Relaxed point defects in GaIn4Na5Mg10Te20 (P21)

Each is one defect in a periodic cell, named by the atoms that it adds and removes. Nearby atoms may have rearranged, and its site needn't be the most stable one. Unless it was free, the lattice is the bulk crystal's, which may come from another functional.

Ga in place of one Te atom (Ga5In16Mg40Na20Te79, charge +1), relaxed in r2SCAN+rVV10:
160
Lattice="0 15.0461 0 -2.6814 0 18.208 20.5352 0 -0.0066" pbc="T T T"
Na 2.395 11.54 0.135
Na 3.106 3.369 0.3
Te 2.732 6.585 0.256
Te 2.752 14.61 0.278
Ga 7.096 4.135 0.577
Te 5.387 10.605 0.594
Mg 5.249 7.718 0.67
Mg 5.293 13.646 0.711
Te 13.3 2.77 1.121
Te 10.859 6.522 1.135
Mg 10.702 3.742 1.203
Te 13.354 10.314 1.224
Te 10.809 14.059 1.185
Mg 10.729 11.267 1.254
In 13.447 7.521 1.446
In 13.418 15.032 1.423
In 18.882 3.807 2.17
In 18.918 11.277 2.218
Te 0.953 2.862 2.412
Te 19.025 6.586 2.427
Mg 1.141 7.479 2.41
Te 19.028 14.074 2.442
Mg 1.073 0.079 2.488
Te 0.987 10.283 2.456
Mg 6.613 4.02 3.245
Te 6.191 6.775 3.162
Mg 6.497 11.181 3.182
Te 6.371 14.001 3.21
Na 9.152 0.076 3.449
Na 9.151 7.388 3.442
Te 9.165 10.43 3.427
Te 9.205 3.086 3.52
Na 14.382 3.678 3.813
Te 14.471 6.734 3.934
Na 14.433 11.263 3.885
Te 14.458 14.307 3.921
Te 17.254 2.806 4.191
Te 17.275 10.307 4.236
Mg 17.148 0.017 4.272
Mg 17.15 7.517 4.285
Te 4.606 2.606 4.516
Mg 2.049 3.804 4.787
Te 2.289 6.594 4.804
Mg 2.05 11.274 4.832
Te 2.319 14.079 4.75
Te 4.628 10.205 4.995
Ga 4.738 15.032 4.98
Ga 4.689 7.582 5.143
In 10.155 11.281 5.922
In 10.244 3.806 6.026
Te 10.216 14.08 6.042
Te 10.253 6.593 6.104
Mg 12.871 7.552 6.099
Mg 12.836 15.04 6.105
Te 12.799 2.786 6.234
Te 12.751 10.336 6.221
Mg 18.203 3.774 6.621
Te 18.093 6.558 6.713
Mg 18.205 11.312 6.657
Te 18.083 14.096 6.704
Te 0.369 3.019 6.869
Te 0.363 10.552 6.942
Na 0.415 15.024 6.925
Na 0.394 7.515 6.968
Na 5.702 3.627 7.206
Te 5.693 6.703 7.409
Te 5.701 14.445 7.366
Na 5.753 11.419 7.524
Mg 8.412 0.046 7.908
Mg 8.351 7.541 7.913
Te 8.537 2.836 7.989
Te 8.524 10.33 7.97
Te 16.433 2.801 8.545
Te 13.899 6.564 8.482
Te 13.879 14.08 8.486
Mg 13.829 3.779 8.619
Te 16.418 10.345 8.566
Mg 13.795 11.297 8.621
In 16.468 0.014 8.76
In 16.481 7.555 8.752
In 1.366 3.782 9.374
In 1.426 11.302 9.425
Mg 4.063 0.038 9.589
Te 3.98 2.824 9.55
Te 1.456 6.564 9.627
Mg 4.083 7.519 9.584
Te 1.458 14.093 9.601
Te 4.01 10.305 9.708
Te 9.332 6.584 10.335
Mg 9.524 3.798 10.424
Mg 9.484 11.299 10.412
Te 9.322 14.096 10.352
Te 12.212 3.027 10.81
Na 12.163 7.514 10.752
Te 12.175 10.552 10.815
Na 12.162 15.033 10.77
Na 17.304 3.791 11.231
Te 17.462 14.244 11.249
Te -0.411 2.736 11.252
Te 17.5 6.81 11.256
Na 17.456 11.197 11.252
Mg -0.339 7.535 11.531
Te -0.205 10.311 11.452
Mg -0.385 14.999 11.491
Mg 5.112 3.857 11.866
Te 5.149 14.034 11.937
Te 5.147 6.621 11.995
Mg 5.055 11.233 12.113
Te 7.664 2.865 12.287
Te 7.691 10.356 12.339
In 7.685 0.067 12.366
In 7.745 7.552 12.4
Ga 13.157 3.747 13.17
Ga 13.119 11.252 13.178
Te 13.224 6.374 13.344
Mg 15.785 7.505 13.369
Te 15.551 10.3 13.42
Te 13.195 13.885 13.372
Mg 15.771 14.992 13.362
Te 15.57 2.745 13.456
Mg 0.508 3.727 13.646
Te 3.204 2.973 13.733
Te 0.585 6.507 13.946
Mg 0.706 11.214 13.906
Te 0.591 14.011 13.917
Te 3.379 10.379 14.237
Na 3.398 15.031 14.151
Na 3.458 7.293 14.388
Te 8.709 6.651 14.875
Te 11.579 2.821 15.041
Na 8.772 11.458 14.957
Te 8.639 14.506 14.954
Na 8.591 3.562 15.1
Te 11.575 10.28 15.059
Mg 11.405 0.023 15.18
Mg 11.391 7.467 15.169
Te 16.899 6.514 15.723
Mg 16.775 11.255 15.735
Te 16.945 14.055 15.722
Te -1.043 2.837 15.807
Mg 16.807 3.726 15.77
Te -1.138 10.249 15.773
In -1.017 0.037 15.897
In -1.036 7.447 16.003
In 3.271 3.432 16.449
In 4.45 11.293 16.636
Te 4.388 14.095 16.86
Mg 7.062 7.475 16.991
Mg 6.964 0.114 17.133
Te 6.975 10.268 17.09
Te 6.434 2.883 17.235
Te 4.419 6.466 17.17
Mg 12.51 3.76 17.496
Mg 12.491 11.247 17.518
Te 12.378 6.549 17.607
Te 12.34 14.043 17.591
Te 15.169 2.968 17.915
Te 15.182 10.539 17.93
Na 15.203 7.507 18.008
Na 15.189 14.972 18.008

Ga in place of one Te atom (Ga5In16Mg40Na20Te79, charge +3), loosely relaxed in r2SCAN+rVV10:
160
Lattice="0 15.0461 0 -2.6814 0 18.208 20.5352 0 -0.0066" pbc="T T T"
Na 2.587 3.816 0.158
Te 2.661 14.373 0.217
Te 2.686 6.811 0.262
Na 2.6 11.342 0.302
Te 5.409 2.787 0.67
Te 5.431 10.342 0.657
Mg 5.335 14.998 0.725
Mg 5.329 7.56 0.78
Te 10.916 6.521 1.186
Te 13.404 10.292 1.225
Te 10.913 14.038 1.23
Te 13.455 2.769 1.303
Mg 10.874 3.743 1.344
Mg 10.781 11.251 1.307
In 13.518 7.51 1.442
In 13.512 15.016 1.451
In 18.906 3.795 2.22
In 18.92 11.234 2.249
Te 18.974 6.583 2.289
Mg 1.065 0.021 2.431
Te 19.017 14.025 2.425
Te 0.952 2.808 2.475
Mg 1.066 7.499 2.46
Te 0.975 10.274 2.576
Mg 6.363 3.775 3.139
Mg 6.416 11.197 3.125
Te 6.209 6.562 3.232
Te 6.242 14.013 3.15
Na 9.068 0.031 3.364
Te 9.058 3.065 3.404
Te 9.101 10.439 3.406
Na 9.127 7.394 3.462
Te 14.495 6.659 3.922
Na 14.47 11.262 3.884
Te 14.503 14.296 3.964
Na 14.451 3.602 4.053
Te 17.34 2.769 4.246
Mg 17.159 7.472 4.232
Te 17.282 10.256 4.274
Mg 17.192 15.03 4.279
Te 4.525 2.569 4.801
Te 2.206 6.523 4.819
Te 2.263 14.073 4.754
Mg 1.977 3.731 4.877
Mg 2.104 11.286 4.891
Te 4.64 10.107 5.003
Ga 4.679 14.998 4.984
Ga 4.621 7.473 5.113
In 10.035 3.789 5.944
In 10.132 11.243 5.888
Te 10.151 14.047 5.971
Te 10.239 6.56 6.14
Mg 12.886 7.514 6.052
Mg 12.768 14.976 6.07
Te 12.735 10.29 6.163
Te 12.568 2.72 6.261
Mg 18.324 3.751 6.627
Te 18.178 6.528 6.656
Mg 18.155 11.267 6.705
Te 18.08 14.048 6.721
Na 0.382 7.774 6.883
Na 0.427 14.876 7.019
Te 0.432 2.912 7.074
Te 0.385 10.798 7.058
Na 5.536 3.615 7.345
Te 5.687 14.329 7.332
Te 5.58 6.717 7.477
Na 5.791 11.304 7.527
Mg 8.367 0.023 7.837
Mg 8.261 7.517 7.829
Te 8.415 2.823 8.031
Te 8.573 10.271 7.993
Te 16.296 2.776 8.281
Te 13.815 13.922 8.415
Mg 13.75 3.836 8.513
Te 13.913 6.599 8.486
In 16.325 0.006 8.602
Mg 13.807 11.118 8.599
In 16.563 7.43 8.723
Te 16.467 10.231 8.672
Mg 4.204 0.179 9.465
In 1.395 4.001 9.455
Te 1.406 6.769 9.549
In 1.41 11.49 9.561
Mg 4.041 7.676 9.674
Te 3.98 10.457 9.778
Te 1.53 14.351 9.819
Te 4.015 2.958 9.958
Te 8.802 6.272 10.309
Te 9.328 14.092 10.267
Mg 9.684 3.522 10.45
Mg 9.588 11.314 10.368
Na 11.802 7.287 10.598
Na 12.173 15 10.67
Te 12.362 2.983 10.8
Mg 6.324 4.549 10.778
Te 12.195 10.375 10.815
Na 17.408 3.327 10.931
Te 17.622 6.549 11.23
Te 17.346 14.467 11.162
Na 17.396 11.436 11.27
Mg -0.584 0.195 11.48
Te -0.289 10.454 11.504
Te -0.104 2.974 11.644
Mg -0.312 7.673 11.557
Te 5.168 14.2 11.906
Te 5.027 6.615 12.086
Mg 5.083 11.398 12.124
Ga 2.518 1.324 12.215
Te 7.796 2.811 12.343
Te 7.698 10.462 12.258
In 7.776 0.022 12.351
In 7.587 7.699 12.452
Ga 13.199 11.186 13.125
Ga 13.242 3.786 13.167
Te 13.198 6.413 13.199
Mg 15.796 7.458 13.189
Te 13.208 13.834 13.241
Mg 15.697 0.045 13.351
Te 15.687 2.859 13.42
Te 15.634 10.242 13.404
Mg -1.343 4.715 13.671
Te 0.686 6.584 13.943
Mg 0.65 11.376 13.927
Te 0.46 14.182 13.859
Te 3.395 10.73 14.328
Na 3.445 7.673 14.396
Na 3.42 14.008 14.352
Na 8.933 3.866 14.908
Te 8.752 6.863 14.851
Na 8.862 11.288 14.921
Te 8.77 14.324 14.854
Te 11.732 2.741 15.032
Mg 11.489 7.524 15.136
Te 11.695 10.303 15.066
Mg 11.5 14.975 15.131
Te 17.219 6.332 15.36
Te 16.847 14.071 15.666
Te -1.187 2.837 15.768
Te -1.154 10.452 15.834
Mg 16.701 11.281 15.772
Mg 16.698 3.569 15.93
In -1.127 0.053 15.952
In -0.883 7.698 15.973
In 4.443 11.34 16.913
Te 7.147 2.755 17.112
Te 4.512 6.61 17.06
Mg 7.183 7.569 17.065
Te 7.015 10.343 17.108
Te 4.533 14.146 17.074
Mg 7.187 14.97 17.068
Mg 12.467 3.76 17.533
In 4.754 3.937 17.513
Te 12.414 6.539 17.56
Mg 12.58 11.22 17.558
Te 12.387 14.013 17.583
Na 15.36 7.3 17.694
Te 15.084 2.931 18.023
Te 15.229 10.381 17.967
Na 15.2 14.948 18.027

Ga in place of one Te atom (Ga5In16Mg40Na20Te79, charge +5), relaxed in r2SCAN+rVV10:
160
Lattice="0 15.0461 0 -2.6814 0 18.208 20.5352 0 -0.0066" pbc="T T T"
Na 2.014 11.791 0.061
Te 2.683 14.815 0.127
Na 2.686 3.396 0.216
Te 2.657 6.565 0.195
Te 5.25 10.631 0.595
Mg 4.996 13.537 0.611
Mg 5.127 7.64 0.661
Te 13.271 2.943 1.141
Te 10.728 14.275 1.077
Te 10.744 6.589 1.183
Te 13.295 10.353 1.253
Mg 10.718 11.323 1.281
Ga 8.321 0.544 1.375
Mg 10.692 3.865 1.461
In 13.388 7.544 1.482
In 13.508 0.226 1.577
In 18.81 3.804 2.17
In 18.921 11.296 2.231
Mg 1.033 0.146 2.386
Te 18.976 6.587 2.369
Mg 1.079 7.49 2.352
Te 1 10.295 2.414
Te 19.029 14.097 2.42
Te 0.884 2.898 2.541
Te 6.37 14.356 2.923
Te 6.32 6.778 3.056
Mg 6.488 11.258 3.078
Na 9.166 7.789 3.428
Te 9.115 2.63 3.47
Te 9.176 10.795 3.538
Mg 6.794 4.139 3.655
Na 9.295 13.888 3.786
Na 14.412 3.814 3.853
Na 14.422 11.144 3.945
Te 14.455 14.231 3.948
Te 14.44 6.82 3.954
Te 17.204 2.788 4.197
Te 17.295 10.314 4.237
Mg 17.176 0.01 4.295
Mg 17.163 7.526 4.278
Te 2.605 13.992 4.389
Te 4.555 2.798 4.472
Te 2.322 6.701 4.743
Mg 2.114 11.187 4.795
Mg 1.935 3.948 4.875
Te 4.735 10.227 4.949
Ga 4.757 0.254 5.014
Ga 4.761 7.586 5.063
Te 10.135 6.399 5.902
In 10.217 3.606 6.095
Mg 12.776 7.393 6.146
Mg 13.007 0.006 6.206
Te 12.817 2.781 6.227
In 10.235 11.291 6.22
Te 12.745 10.2 6.282
Te 10.396 14.081 6.41
Mg 18.214 3.726 6.619
Na 0.547 14.872 6.598
Te 18.071 6.503 6.683
Mg 18.226 11.315 6.659
Te 18.144 14.095 6.699
Te 0.379 2.918 6.914
Na 0.34 7.569 6.896
Te 0.414 10.604 6.902
Na 5.54 3.631 7.295
Te 5.688 6.689 7.345
Te 5.695 14.463 7.287
Na 5.725 11.415 7.551
Mg 8.374 7.404 7.861
Mg 8.352 0.101 7.957
Te 8.402 2.868 8.027
Te 8.449 10.214 8.008
Te 16.408 2.783 8.525
Te 13.856 6.514 8.533
Te 13.999 14.023 8.542
Te 16.453 10.284 8.552
Mg 13.798 3.742 8.701
In 16.471 7.494 8.736
Mg 13.847 11.24 8.651
In 16.565 0.008 8.78
In 1.35 3.834 9.369
In 1.433 11.336 9.409
Te 1.411 14.133 9.423
Mg 3.988 0.065 9.535
Te 1.429 6.609 9.543
Mg 4.061 7.513 9.538
Te 3.946 2.83 9.66
Te 4.004 10.304 9.737
Te 9.342 6.561 10.328
Te 9.257 14.057 10.318
Mg 9.429 11.245 10.43
Mg 9.495 3.791 10.476
Te 12.135 2.918 10.819
Na 12.157 7.573 10.78
Te 12.135 10.598 10.809
Na 12.145 14.9 10.757
Na 17.427 3.687 11.209
Te 17.497 6.729 11.228
Na 17.464 11.255 11.213
Te 17.547 14.295 11.275
Mg -0.31 0.009 11.416
Te -0.221 2.794 11.401
Te -0.196 10.335 11.427
Mg -0.377 7.548 11.467
Te 5.061 14.138 11.917
Mg 5.052 3.832 11.961
Te 5.083 6.592 11.98
Mg 5.099 11.346 12.058
In 7.619 0.1 12.24
In 7.683 7.518 12.343
Te 7.624 2.888 12.372
Te 7.657 10.32 12.371
Ga 13.131 3.735 13.121
Ga 13.116 11.242 13.172
Te 13.2 6.351 13.33
Mg 15.771 7.485 13.303
Te 15.541 10.284 13.339
Mg 15.771 15.022 13.321
Te 15.541 2.768 13.383
Te 13.217 13.87 13.4
Mg 0.556 3.892 13.789
Te 0.624 6.64 13.92
Mg 0.576 11.334 13.877
Te 0.605 14.121 13.883
Te 3.286 2.945 14.105
Na 3.361 7.835 14.089
Te 3.358 10.835 14.257
Na 3.443 14.898 14.338
Te 8.75 14.384 14.711
Te 8.663 6.621 14.849
Na 8.846 11.349 14.925
Mg 11.461 0.081 15.129
Te 11.632 2.842 15.088
Na 8.733 3.552 15.124
Mg 11.379 7.433 15.146
Te 11.613 10.239 15.076
Mg 16.723 11.263 15.65
In -1.145 0.128 15.727
Te -1.203 2.914 15.697
Mg 16.657 3.782 15.728
Te 16.84 6.567 15.711
Te 16.868 14.071 15.706
Te -1.179 10.293 15.76
In -1.094 7.49 15.937
In 4.41 4.242 16.175
Mg 7.145 0.013 16.729
In 4.426 11.302 16.75
Te 4.396 6.871 16.874
Mg 7.162 7.576 16.963
Te 6.977 10.363 17.132
Te 4.498 14.167 17.152
Mg 12.586 3.838 17.506
Mg 12.456 11.228 17.542
Te 12.321 6.607 17.635
Te 12.018 14.025 17.628
Te 6.247 2.617 17.707
Te 15.155 2.874 17.927
Te 15.161 10.658 17.92
Na 15.155 7.629 17.978
Na 14.989 14.82 17.984

Ga in place of one Te atom (Ga5In16Mg40Na20Te79, charge -1), relaxed in r2SCAN+rVV10:
160
Lattice="0 15.0461 0 -2.6814 0 18.208 20.5352 0 -0.0066" pbc="T T T"
Na 2.599 3.66 0.186
Na 2.655 11.314 0.222
Te 2.656 14.354 0.248
Te 2.673 6.727 0.271
Te 5.501 2.806 0.586
Te 5.488 10.31 0.596
Mg 5.339 0.014 0.661
Mg 5.332 7.511 0.678
Te 13.375 2.761 1.051
Mg 10.755 3.761 1.134
Te 10.873 6.549 1.122
Te 10.875 14.057 1.102
Te 13.38 10.309 1.203
Mg 10.752 11.264 1.175
In 13.475 7.514 1.369
In 13.473 15.025 1.381
In 18.885 11.302 2.217
In 18.894 3.78 2.425
Te 18.992 14.099 2.396
Mg 1.089 0.011 2.472
Te 19.027 6.577 2.539
Mg 1.11 7.533 2.455
Te 0.951 10.326 2.505
Te 0.964 2.795 2.588
Mg 6.406 3.749 3.044
Mg 6.412 11.269 3.044
Te 6.197 14.074 3.145
Te 6.21 6.552 3.16
Te 9.112 3.032 3.303
Na 9.077 7.492 3.347
Na 9.059 15.038 3.309
Te 9.11 10.534 3.35
Na 14.451 3.725 3.711
Te 14.482 6.767 3.88
Na 14.425 11.243 3.874
Te 14.471 14.282 3.895
Mg 17.144 7.555 4.339
Te 17.27 10.342 4.28
Mg 17.151 15.037 4.289
Te 17.228 2.777 4.422
Te 2.262 6.549 4.808
Te 2.267 14.077 4.817
Te 4.646 2.621 4.915
Mg 2.077 3.745 4.928
Te 4.617 10.139 4.879
Mg 2.052 11.276 4.872
Ga 4.676 7.507 5.06
Ga 4.694 15.034 5.071
In 10.146 3.777 5.815
In 10.142 11.32 5.843
Te 10.19 14.113 5.946
Te 12.742 2.789 6.03
Te 10.203 6.577 5.991
Mg 12.827 7.555 6.018
Mg 12.825 15.041 6.055
Te 12.723 10.342 6.197
Mg 18.178 11.3 6.727
Te 18.046 14.086 6.739
Mg 18.169 3.771 6.843
Te 18.087 6.559 6.757
Te 0.349 3.013 7.02
Na 0.392 7.517 6.971
Te 0.351 10.563 6.994
Na 0.369 15.014 6.991
Te 5.637 6.809 7.415
Te 5.661 14.302 7.425
Na 5.646 3.77 7.528
Na 5.681 11.257 7.473
Te 8.481 2.778 7.815
Mg 8.32 7.576 7.805
Te 8.522 10.359 7.897
Mg 8.368 15.03 7.852
Te 13.903 6.529 8.349
Mg 13.75 3.735 8.453
Te 13.843 14.09 8.468
Te 16.396 10.307 8.635
Mg 13.771 11.291 8.619
In 16.43 0.053 8.776
Te 16.393 2.853 8.807
In 16.461 7.504 8.807
In 1.327 3.789 9.523
In 1.371 11.313 9.497
Mg 4.074 0.015 9.644
Mg 4.036 7.542 9.636
Te 1.413 6.585 9.652
Te 1.449 14.11 9.667
Te 3.927 2.801 9.818
Te 3.969 10.332 9.772
Mg 9.421 3.798 10.234
Te 9.203 6.577 10.228
Te 9.392 14.095 10.277
Mg 9.503 11.287 10.355
Te 12.096 3.183 10.61
Na 12.072 7.394 10.551
Te 12.149 10.425 10.746
Na 12.2 0.186 10.765
Te 17.498 14.309 11.239
Te 17.446 6.615 11.275
Na 17.448 11.292 11.284
Te -0.385 2.86 11.512
Te -0.248 10.286 11.517
Mg -0.368 0.068 11.556
Mg -0.422 7.484 11.568
Na 17.025 3.486 11.786
Te 5.095 6.578 12.024
Te 5.2 14.094 12.011
Mg 5.07 11.302 12.138
Te 7.7 2.872 12.24
Mg 5.055 3.788 12.171
In 7.78 0.074 12.307
Te 7.68 10.332 12.264
In 7.698 7.523 12.361
Ga 13.748 3.945 12.652
Ga 13.089 11.146 13.114
Te 13.171 6.528 13.171
Te 13.185 13.744 13.204
Mg 15.737 7.541 13.328
Mg 15.677 15.006 13.295
Te 15.561 10.311 13.405
Mg 0.667 3.758 13.932
Mg 0.683 11.332 13.922
Te 0.598 6.556 13.981
Te 0.592 14.12 13.972
Ga 15.131 2.434 14.053
Te 3.364 2.999 14.274
Na 3.412 7.553 14.326
Te 3.379 10.587 14.271
Na 3.465 14.996 14.32
Na 9.316 3.483 14.793
Te 8.739 6.587 14.793
Na 8.814 11.438 14.85
Te 8.85 14.47 14.833
Te 12.356 2.641 14.912
Mg 11.399 7.467 15.075
Te 11.58 10.252 15.065
Mg 11.624 14.997 15.123
Te -1.25 2.835 15.734
Mg 16.602 3.847 15.748
Te 16.9 6.625 15.696
Te 16.884 13.998 15.661
Te -1.132 10.353 15.799
Mg 16.741 11.228 15.766
In -1.121 0.049 15.956
In -1.042 7.563 15.997
In 4.431 3.793 16.739
In 4.436 11.297 16.77
Te 7.051 2.859 16.92
Mg 7.14 7.474 16.929
Mg 7.132 0.072 16.969
Te 4.483 6.581 16.985
Te 7.02 10.278 17.001
Te 4.519 14.093 17.009
Mg 12.648 3.702 17.473
Te 12.352 6.496 17.51
Mg 12.54 11.215 17.505
Te 12.444 14.005 17.595
Na 15.248 0.05 17.93
Te 15.189 10.41 17.966
Te 15.281 3.068 18.121
Na 15.195 7.34 18.068

Ga in place of one Te atom (Ga5In16Mg40Na20Te79, charge -3), relaxed in r2SCAN+rVV10:
160
Lattice="0 15.0461 0 -2.6814 0 18.208 20.5352 0 -0.0066" pbc="T T T"
Na 2.64 10.87 0.218
Te 2.642 14.03 0.282
Te 5.415 2.787 0.545
Mg 5.239 0.048 0.64
Mg 5.256 7.55 0.591
Te 5.571 10.358 0.648
Mg 10.666 3.779 1.082
Te 10.937 6.573 1.066
Te 10.839 14.083 1.126
Te 13.327 2.851 1.226
Mg 10.743 11.296 1.215
Te 13.377 10.347 1.258
In 13.412 0.059 1.4
In 13.5 7.541 1.414
In 18.953 3.769 2.193
Te 1.038 2.817 2.321
Mg 1.219 7.498 2.26
In 18.903 11.303 2.268
Mg 1.155 0.011 2.408
Te 19.081 6.552 2.495
Te 19.038 14.095 2.499
Te 0.917 10.286 2.624
Mg 6.311 3.748 2.935
Te 6.146 6.567 3.111
Mg 6.407 11.311 3.087
Te 6.173 14.103 3.133
Na 9.026 7.444 3.228
Na 9.025 0.046 3.315
Te 9.059 3.083 3.302
Te 9.111 10.516 3.377
Na 14.483 3.728 3.875
Te 14.52 6.776 3.926
Na 14.434 11.268 3.927
Te 14.472 14.321 3.895
Mg 17.161 0.015 4.319
Te 17.327 2.796 4.256
Mg 17.206 7.524 4.331
Te 17.263 10.32 4.31
Te 2.25 6.553 4.717
Mg 2.055 3.739 4.76
Te 2.236 14.105 4.823
Te 4.624 2.629 4.898
Te 4.602 10.151 4.893
Mg 2.043 11.298 4.941
Ga 4.67 7.502 5.033
Ga 4.673 0.001 5.064
In 10.124 3.821 5.777
In 10.167 11.301 5.847
Te 10.23 6.623 5.918
Te 10.196 14.109 5.944
Mg 12.813 0.04 6.039
Mg 12.88 7.519 6.096
Te 12.714 2.83 6.165
Te 12.751 10.314 6.241
Mg 18.246 3.754 6.708
Mg 18.234 11.273 6.743
Te 18.095 14.074 6.748
Te 18.099 6.544 6.778
Te 0.403 3.047 6.928
Na 0.442 7.445 6.971
Na 0.417 0.019 7.052
Te 0.377 10.496 7.058
Na 5.731 3.827 7.412
Te 5.651 6.848 7.411
Te 5.655 14.287 7.409
Na 5.73 11.241 7.465
Mg 8.329 0.033 7.797
Te 8.546 2.826 7.849
Mg 8.362 7.535 7.802
Te 8.57 10.329 7.909
Te 13.874 14.085 8.409
Te 13.967 6.548 8.481
Te 16.416 2.787 8.615
Mg 13.796 3.76 8.572
Mg 13.825 11.3 8.628
Te 16.447 10.338 8.681
In 16.473 15.033 8.802
In 16.581 7.527 8.907
In 1.433 3.756 9.483
Te 4.016 2.755 9.614
In 1.414 11.186 9.585
Te 1.428 6.548 9.683
Mg 4.058 7.526 9.678
Te 1.444 13.99 9.686
Mg 4.055 15.023 9.66
Te 4.052 10.325 9.778
Te 9.33 6.57 10.227
Te 9.242 14.123 10.25
Mg 9.507 3.774 10.298
Mg 9.478 11.351 10.341
Na 12.129 7.571 10.628
Na 12.097 14.984 10.675
Te 12.175 2.986 10.751
Te 12.16 10.602 10.804
Te -0.45 2.667 11.245
Na 17.37 3.958 11.271
Te 17.417 14.083 11.255
Te 17.671 6.945 11.422
Na 17.654 10.953 11.413
Mg -0.457 14.964 11.476
Te -0.015 10.043 11.657
Te 5.177 6.596 12.032
Mg 4.997 3.767 12.089
Mg 0.079 7.158 12.132
Te 5.054 14.143 12.123
Te 7.676 2.849 12.158
Te 7.642 10.413 12.196
Mg 4.979 11.33 12.21
In 7.664 0.064 12.346
In 7.726 7.604 12.28
Ga 13.109 3.748 13.113
Te 13.156 6.384 13.208
Ga 13.151 11.283 13.17
Te 13.175 13.923 13.283
Mg 15.752 15.03 13.318
Te 15.528 2.781 13.367
Te 15.522 10.257 13.449
Mg 15.759 7.414 13.465
Mg 0.627 2.751 13.867
Ga 3.161 3.312 13.855
Te 1.366 5.521 14.03
Mg 0.638 11.402 14
Te 0.514 14.191 13.975
Na 3.285 0.432 14.335
Te 3.322 10.494 14.326
Na 3.609 7.413 14.562
Te 8.751 6.845 14.8
Na 8.795 11.252 14.825
Te 8.73 14.29 14.814
Na 8.65 3.78 14.876
Te 11.569 2.838 15.033
In -0.915 7.605 15.038
Mg 11.4 0.03 15.123
Mg 11.455 7.505 15.137
Te 11.64 10.319 15.082
Mg 16.662 3.768 15.748
Te 16.73 14.086 15.717
Te 16.928 6.499 15.753
Te -1.254 10.52 15.769
Mg 16.698 11.318 15.765
Te -1.311 2.671 15.872
In -1.182 14.948 16.097
In 4.116 3.7 16.295
In 4.386 11.385 16.754
Te 4.42 14.171 16.917
Mg 7.07 0.066 16.962
Te 6.845 2.784 17.025
Mg 7.068 7.595 16.954
Te 6.99 10.385 17.042
Te 4.599 6.459 17.268
Mg 12.468 3.789 17.524
Te 12.46 6.589 17.577
Mg 12.497 11.308 17.559
Te 12.34 14.104 17.566
Te 15.105 2.968 17.969
Na 15.323 7.498 18.041
Te 15.148 10.537 18.005
Te -0.065 7.11 18.124
Na 15.173 14.992 18.096
Na 0.07 4.1 18.195
